Relaxed structures: Nb(110) on LiYF4(101) (scheelite structure)

The metal film is strained to fit the substrate, and the learned potential PET-MAD placed it. DFT then relaxed the substrate's upper half and the film's two nearest planes, with the rest of the film rigid.

The substrate's slab alone (48 F, 12 Li and 12 Y atoms), relaxed in r2SCAN+rVV10:
72
Lattice="-4.4225 4.712 0 -10.5419 -9.4239 0 0 0 28.7131" pbc="T T F"
F -9.444 -6.007 5.5
F -7.404 -1.295 5.5
F -5.364 3.417 5.5
Li -14.402 -5.251 6.134
Li -7.94 -5.251 6.134
Li -5.9 -0.539 6.134
F -11.402 -4.391 6.428
F -4.94 -4.391 6.428
F -2.9 0.321 6.428
F -13.123 -6.447 6.702
F -11.084 -1.735 6.702
F -4.621 -1.735 6.702
F -9.607 -8.333 6.956
Y -10.877 -6.42 7.017
F -7.567 -3.621 6.956
Y -8.837 -1.708 7.017
Y -2.375 -1.708 7.017
F -5.528 1.091 6.956
F -8.958 -6.013 8.118
Y -12.082 -3.192 8.127
Y -5.619 -3.192 8.127
F -6.918 -1.301 8.118
Y -3.58 1.52 8.127
F -4.878 3.411 8.118
F -11.851 -7.932 8.408
F -9.811 -3.22 8.408
F -7.771 1.492 8.408
F -11.546 -5.257 8.845
F -9.506 -0.545 8.845
F -3.044 -0.545 8.845
Li -8.845 -4.564 9.305
Li -6.805 0.148 9.305
Li -0.343 0.148 9.305
F -13.686 -3.703 9.685
F -7.224 -3.703 9.685
F -5.184 1.009 9.685
F -11.662 -2.143 10.095
F -5.2 -2.143 10.095
F -3.16 2.569 10.095
Li -12.063 -6.035 10.461
Li -10.023 -1.323 10.461
Li -3.561 -1.323 10.461
F -9.377 -5.307 10.921
F -7.337 -0.595 10.921
F -0.875 -0.595 10.921
F -11.112 -7.353 11.363
F -9.072 -2.641 11.363
F -7.032 2.071 11.363
Y -8.839 -7.372 11.648
F -11.969 -4.558 11.645
F -5.506 -4.558 11.645
Y -6.799 -2.66 11.648
F -3.466 0.154 11.645
Y -4.76 2.052 11.648
Y -10.051 -4.15 12.751
F -11.315 -2.234 12.818
F -4.853 -2.234 12.818
Y -8.011 0.562 12.751
Y -1.549 0.562 12.751
F -2.813 2.478 12.818
F -14.265 -4.118 13.068
F -7.803 -4.118 13.068
F -5.763 0.594 13.068
F -9.525 -6.174 13.344
F -7.485 -1.462 13.344
F -5.445 3.25 13.344
Li -12.988 -5.315 13.632
Li -6.526 -5.315 13.632
Li -4.486 -0.603 13.632
F -11.487 -4.559 14.266
F -9.447 0.153 14.266
F -2.985 0.153 14.266

The strained film alone (48 Nb atoms), relaxed in r2SCAN+rVV10:
48
Lattice="-4.4225 4.712 0 -10.5419 -9.4239 0 0 0 28.7131" pbc="T T F"
Nb -9.722 -7.713 16.43
Nb -11.933 -5.357 16.43
Nb -9.071 -4.964 16.43
Nb -6.208 -4.572 16.43
Nb -11.282 -2.609 16.43
Nb -8.419 -2.216 16.43
Nb -5.557 -1.823 16.43
Nb -2.694 -1.43 16.43
Nb -7.768 0.533 16.43
Nb -4.906 0.926 16.43
Nb -2.043 1.318 16.43
Nb -4.254 3.674 16.43
Nb -10.829 -6.534 18.672
Nb -7.966 -6.142 18.672
Nb -13.04 -4.178 18.672
Nb -10.177 -3.786 18.672
Nb -7.315 -3.393 18.672
Nb -4.452 -3 18.672
Nb -9.526 -1.037 18.672
Nb -6.663 -0.644 18.672
Nb -3.801 -0.252 18.672
Nb -0.938 0.141 18.672
Nb -6.012 2.104 18.672
Nb -3.149 2.497 18.672
Nb -9.722 -7.711 21.019
Nb -11.934 -5.355 21.019
Nb -9.071 -4.962 21.019
Nb -6.209 -4.569 21.019
Nb -11.282 -2.606 21.019
Nb -8.42 -2.213 21.019
Nb -5.557 -1.821 21.019
Nb -2.695 -1.428 21.019
Nb -7.768 0.535 21.019
Nb -4.906 0.928 21.019
Nb -2.043 1.321 21.019
Nb -4.255 3.677 21.019
Nb -10.828 -6.533 23.35
Nb -7.965 -6.14 23.35
Nb -13.039 -4.177 23.35
Nb -10.177 -3.784 23.35
Nb -7.314 -3.391 23.35
Nb -4.452 -2.999 23.35
Nb -9.525 -1.035 23.35
Nb -6.663 -0.643 23.35
Nb -3.8 -0.25 23.35
Nb -0.938 0.143 23.35
Nb -6.011 2.106 23.35
Nb -3.149 2.499 23.35
